Relaxed surfaces of MnAuHg (P4/nmm)

Miller indices refer to the conventional cell with roughly a = 3.5 Å, c = 9.3 Å. A slab's termination, or an adsorbate's site, needn't be the most stable one. Unless it was free, the lattice is the bulk crystal's, which may come from another functional.

A (001) slab (2 Au, 2 Hg and 2 Mn atoms, net moment 8.7 μB), relaxed in RPBE:
6
Lattice="3.521 0 0 0 3.521 0 0 0 21.877" pbc="T T F"
Hg 0.88 0.88 6.896
Mn 2.641 2.641 8.904
Au 0.88 0.88 10.087
Au 2.641 2.641 11.79
Mn 0.88 0.88 12.973
Hg 2.641 2.641 14.981

A (001) slab with O added as an adsorbate (8 Au, 8 Hg, 8 Mn and 1 O atoms, net moment 35.2 μB), relaxed in RPBE with the first 12 atoms held:
25
Lattice="7.0421 0 0 0 7.0421 0 0 0 21.877" pbc="T T F"
Hg 0.88 0.88 5.646
Hg 4.401 0.88 5.646
Hg 0.88 4.401 5.646
Hg 4.401 4.401 5.646
Mn 2.641 2.641 7.654
Mn 6.162 2.641 7.654
Mn 2.641 6.162 7.654
Mn 6.162 6.162 7.654
Au 0.88 0.88 8.837
Au 4.401 0.88 8.837
Au 0.88 4.401 8.837
Au 4.401 4.401 8.837
Au 2.66 2.662 10.528
Au 6.141 2.66 10.532
Au 2.66 6.141 10.528
Au 6.141 6.142 10.532
Mn 0.881 0.88 11.722
Mn 4.403 0.88 11.714
Mn 0.875 4.401 11.715
Mn 4.405 4.401 11.857
O 0.932 0.88 13.574
Hg 6.056 2.745 13.679
Hg 2.751 2.753 13.658
Hg 2.751 6.049 13.658
Hg 6.056 6.057 13.679

A (001) slab (8 Au, 8 Hg and 8 Mn atoms, net moment 34.6 μB), relaxed in RPBE with the first 12 atoms held:
24
Lattice="7.0421 0 0 0 7.0421 0 0 0 21.877" pbc="T T F"
Hg 0.88 0.88 5.646
Hg 4.401 0.88 5.646
Hg 0.88 4.401 5.646
Hg 4.401 4.401 5.646
Mn 2.641 2.641 7.654
Mn 6.162 2.641 7.654
Mn 2.641 6.162 7.654
Mn 6.162 6.162 7.654
Au 0.88 0.88 8.837
Au 4.401 0.88 8.837
Au 0.88 4.401 8.837
Au 4.401 4.401 8.837
Au 2.642 2.643 10.522
Au 6.159 2.642 10.522
Au 2.642 6.16 10.522
Au 6.159 6.16 10.522
Mn 0.88 0.88 11.724
Mn 4.401 0.88 11.725
Mn 0.878 4.401 11.725
Mn 4.401 4.401 11.724
Hg 2.641 2.638 13.664
Hg 6.168 2.638 13.664
Hg 2.641 6.164 13.664
Hg 6.168 6.165 13.664
